Relaxed structures from a DFT study of the etch step *NH + HBr(g) → Br (on 1 Ti) + *NH-H (HBr splitting its H-Br bond; once the site has reacted with 1 HBr) on bare TiN(100)

They can include metastable forms and reference structures, such as a clean host or a free molecule. Learned potentials proposed many of the starting structures, and made any amorphous part.

A slab (BrHN52Ti52), relaxed in r2SCAN+rVV10 with the first 52 atoms held:
106
Lattice="10.77 0 0 0 10.77 0 0 0 22.5" pbc="T T F"
N 0 0 6
Ti 2.071 0.414 6
N 4.142 0.828 6
Ti 6.213 1.243 6
N 8.285 1.657 6
Ti 10.356 2.071 6
N 1.657 2.485 6
Ti 3.728 2.9 6
N 5.799 3.314 6
Ti 7.87 3.728 6
N 9.941 4.142 6
Ti 1.243 4.557 6
N 3.314 4.971 6
Ti 5.385 5.385 6
N 7.456 5.799 6
Ti 9.527 6.213 6
N 0.828 6.628 6
Ti 2.9 7.042 6
N 4.971 7.456 6
Ti 7.042 7.87 6
N 9.113 8.285 6
Ti 0.414 8.699 6
N 2.485 9.113 6
Ti 4.557 9.527 6
N 6.628 9.941 6
Ti 8.699 10.356 6
Ti 0 0 8.112
N 2.071 0.414 8.112
Ti 4.142 0.828 8.112
N 6.213 1.243 8.112
Ti 8.285 1.657 8.112
N 10.356 2.071 8.112
Ti 1.657 2.485 8.112
N 3.728 2.9 8.112
Ti 5.799 3.314 8.112
N 7.87 3.728 8.112
Ti 9.941 4.142 8.112
N 1.243 4.557 8.112
Ti 3.314 4.971 8.112
N 5.385 5.385 8.112
Ti 7.456 5.799 8.112
N 9.527 6.213 8.112
Ti 0.828 6.628 8.112
N 2.9 7.042 8.112
Ti 4.971 7.456 8.112
N 7.042 7.87 8.112
Ti 9.113 8.285 8.112
N 0.414 8.699 8.112
Ti 2.485 9.113 8.112
N 4.557 9.527 8.112
Ti 6.628 9.941 8.112
N 8.699 10.356 8.112
Ti 2.068 0.406 10.228
N 4.141 0.83 10.237
Ti 6.213 1.246 10.22
N 8.284 1.658 10.237
Ti 10.356 2.069 10.229
N 1.657 2.489 10.237
Ti 3.729 2.9 10.219
N 5.798 3.315 10.236
Ti 7.867 3.729 10.219
N 9.94 4.142 10.242
Ti 1.24 4.575 10.226
N 3.313 4.971 10.24
Ti 5.381 5.383 10.216
N 7.459 5.8 10.238
Ti 9.548 6.223 10.229
Ti 2.875 7.039 10.228
N 4.97 7.455 10.238
Ti 7.052 7.872 10.23
N 9.115 8.286 10.242
Ti 0.417 8.684 10.233
N 2.485 9.11 10.242
Ti 4.55 9.527 10.231
N 6.626 9.943 10.238
Ti 8.706 10.355 10.229
N 0.002 10.767 10.241
N 0.827 6.628 10.27
Ti 10.758 0.098 12.232
Ti 4.142 0.847 12.233
Ti 8.267 1.662 12.234
Ti 1.667 2.509 12.231
Ti 5.798 3.316 12.233
Ti 9.925 4.122 12.242
Ti 3.335 4.971 12.239
Ti 7.451 5.782 12.231
Ti 4.994 7.446 12.232
Ti 9.019 8.274 12.235
Ti 2.579 9.125 12.236
Ti 6.606 9.952 12.235
N 9.511 6.21 12.342
N 2.917 7.045 12.341
N 2.073 0.418 12.385
N 6.212 1.248 12.386
N 10.35 2.079 12.401
N 3.733 2.9 12.383
N 7.863 3.728 12.385
N 1.25 4.537 12.374
N 5.386 5.381 12.383
Ti 0.847 6.499 12.384
N 7.037 7.867 12.4
N 4.562 9.531 12.4
N 8.695 10.361 12.385
N 0.404 8.749 12.481
H 0.446 8.54 13.496
Br 0.813 6.719 14.979

A slab (BrHN52Ti52), relaxed in r2SCAN+rVV10 with the first 52 atoms held:
106
Lattice="10.77 0 0 0 10.77 0 0 0 25" pbc="T T F"
N 0 0 6
Ti 2.071 0.414 6
N 4.142 0.828 6
Ti 6.213 1.243 6
N 8.285 1.657 6
Ti 10.356 2.071 6
N 1.657 2.485 6
Ti 3.728 2.9 6
N 5.799 3.314 6
Ti 7.87 3.728 6
N 9.941 4.142 6
Ti 1.243 4.557 6
N 3.314 4.971 6
Ti 5.385 5.385 6
N 7.456 5.799 6
Ti 9.527 6.213 6
N 0.828 6.628 6
Ti 2.9 7.042 6
N 4.971 7.456 6
Ti 7.042 7.87 6
N 9.113 8.285 6
Ti 0.414 8.699 6
N 2.485 9.113 6
Ti 4.557 9.527 6
N 6.628 9.941 6
Ti 8.699 10.356 6
Ti 0 0 8.112
N 2.071 0.414 8.112
Ti 4.142 0.828 8.112
N 6.213 1.243 8.112
Ti 8.285 1.657 8.112
N 10.356 2.071 8.112
Ti 1.657 2.485 8.112
N 3.728 2.9 8.112
Ti 5.799 3.314 8.112
N 7.87 3.728 8.112
Ti 9.941 4.142 8.112
N 1.243 4.557 8.112
Ti 3.314 4.971 8.112
N 5.385 5.385 8.112
Ti 7.456 5.799 8.112
N 9.527 6.213 8.112
Ti 0.828 6.628 8.112
N 2.9 7.042 8.112
Ti 4.971 7.456 8.112
N 7.042 7.87 8.112
Ti 9.113 8.285 8.112
N 0.414 8.699 8.112
Ti 2.485 9.113 8.112
N 4.557 9.527 8.112
Ti 6.628 9.941 8.112
N 8.699 10.356 8.112
Ti 2.069 0.406 10.228
N 4.141 0.83 10.237
Ti 6.213 1.246 10.22
N 8.284 1.658 10.238
Ti 10.357 2.068 10.229
N 1.657 2.489 10.237
Ti 3.729 2.901 10.219
N 5.798 3.316 10.236
Ti 7.867 3.729 10.219
N 9.94 4.142 10.241
Ti 1.24 4.575 10.226
N 3.314 4.971 10.241
Ti 5.381 5.383 10.217
N 7.459 5.8 10.238
Ti 9.548 6.223 10.227
Ti 2.874 7.039 10.23
N 4.969 7.455 10.239
Ti 7.052 7.872 10.229
N 9.115 8.286 10.242
Ti 0.417 8.684 10.233
N 2.485 9.11 10.242
Ti 4.55 9.527 10.231
N 6.627 9.943 10.238
Ti 8.707 10.355 10.229
N 0.003 10.767 10.242
N 0.827 6.628 10.27
Ti 10.759 0.098 12.232
Ti 4.143 0.847 12.233
Ti 8.267 1.662 12.234
Ti 1.667 2.509 12.231
Ti 5.798 3.316 12.233
Ti 9.926 4.122 12.242
Ti 3.335 4.972 12.24
Ti 7.452 5.783 12.231
Ti 4.994 7.446 12.232
Ti 9.019 8.274 12.235
Ti 2.579 9.124 12.236
Ti 6.607 9.953 12.235
N 9.51 6.21 12.338
N 2.916 7.045 12.345
N 2.073 0.418 12.385
N 6.212 1.248 12.386
N 10.35 2.079 12.401
N 3.734 2.9 12.383
N 7.864 3.728 12.385
N 1.25 4.537 12.374
N 5.386 5.381 12.383
Ti 0.845 6.498 12.383
N 7.038 7.867 12.399
N 4.562 9.532 12.4
N 8.695 10.361 12.385
N 0.404 8.749 12.482
H 0.442 8.539 13.497
Br 0.772 6.711 14.979

A slab (Br2H2N52Ti52), relaxed in r2SCAN+rVV10 with the first 52 atoms held:
108
Lattice="10.77 0 0 0 10.77 0 0 0 25" pbc="T T F"
N 0 0 6
Ti 2.071 0.414 6
N 4.142 0.828 6
Ti 6.213 1.243 6
N 8.285 1.657 6
Ti 10.356 2.071 6
N 1.657 2.485 6
Ti 3.728 2.9 6
N 5.799 3.314 6
Ti 7.87 3.728 6
N 9.941 4.142 6
Ti 1.243 4.557 6
N 3.314 4.971 6
Ti 5.385 5.385 6
N 7.456 5.799 6
Ti 9.527 6.213 6
N 0.828 6.628 6
Ti 2.9 7.042 6
N 4.971 7.456 6
Ti 7.042 7.87 6
N 9.113 8.285 6
Ti 0.414 8.699 6
N 2.485 9.113 6
Ti 4.557 9.527 6
N 6.628 9.941 6
Ti 8.699 10.356 6
Ti 0 0 8.112
N 2.071 0.414 8.112
Ti 4.142 0.828 8.112
N 6.213 1.243 8.112
Ti 8.285 1.657 8.112
N 10.356 2.071 8.112
Ti 1.657 2.485 8.112
N 3.728 2.9 8.112
Ti 5.799 3.314 8.112
N 7.87 3.728 8.112
Ti 9.941 4.142 8.112
N 1.243 4.557 8.112
Ti 3.314 4.971 8.112
N 5.385 5.385 8.112
Ti 7.456 5.799 8.112
N 9.527 6.213 8.112
Ti 0.828 6.628 8.112
N 2.9 7.042 8.112
Ti 4.971 7.456 8.112
N 7.042 7.87 8.112
Ti 9.113 8.285 8.112
N 0.414 8.699 8.112
Ti 2.485 9.113 8.112
N 4.557 9.527 8.112
Ti 6.628 9.941 8.112
N 8.699 10.356 8.112
Ti 2.056 0.406 10.233
N 4.14 0.83 10.237
Ti 6.217 1.247 10.217
N 8.286 1.658 10.24
Ti 10.359 2.058 10.242
N 1.657 2.487 10.24
Ti 3.729 2.9 10.219
N 5.799 3.315 10.235
Ti 7.869 3.728 10.218
N 9.941 4.14 10.242
Ti 1.239 4.568 10.233
N 3.312 4.97 10.24
Ti 5.382 5.382 10.217
N 7.459 5.799 10.237
Ti 9.545 6.222 10.232
Ti 2.878 7.039 10.232
N 4.969 7.455 10.237
Ti 7.048 7.872 10.227
N 9.113 8.287 10.237
Ti 0.414 8.695 10.229
N 2.485 9.111 10.237
Ti 4.549 9.528 10.227
N 6.628 9.944 10.237
Ti 8.718 10.359 10.233
N 0.827 6.628 10.262
N 0.002 10.767 10.255
Ti 4.145 0.849 12.231
Ti 8.266 1.66 12.238
Ti 1.668 2.511 12.239
Ti 5.799 3.316 12.232
Ti 9.926 4.118 12.241
Ti 3.335 4.971 12.238
Ti 7.453 5.783 12.231
Ti 4.993 7.446 12.232
Ti 9.008 8.276 12.227
Ti 2.589 9.13 12.227
Ti 6.603 9.953 12.232
Ti 10.76 0.098 12.303
Ti 0.843 6.51 12.328
N 2.085 0.418 12.364
N 6.212 1.249 12.384
N 10.348 2.086 12.411
N 3.735 2.901 12.384
N 7.863 3.729 12.385
N 1.249 4.545 12.403
N 5.386 5.38 12.384
N 9.513 6.213 12.355
N 2.911 7.046 12.356
N 7.033 7.866 12.399
N 0.408 8.726 12.391
N 4.564 9.533 12.399
N 8.684 10.355 12.364
H 0.447 8.538 13.402
Br 0.742 7.027 15.102
Br 0.055 10.501 15.205
H 0.353 8.969 15.26
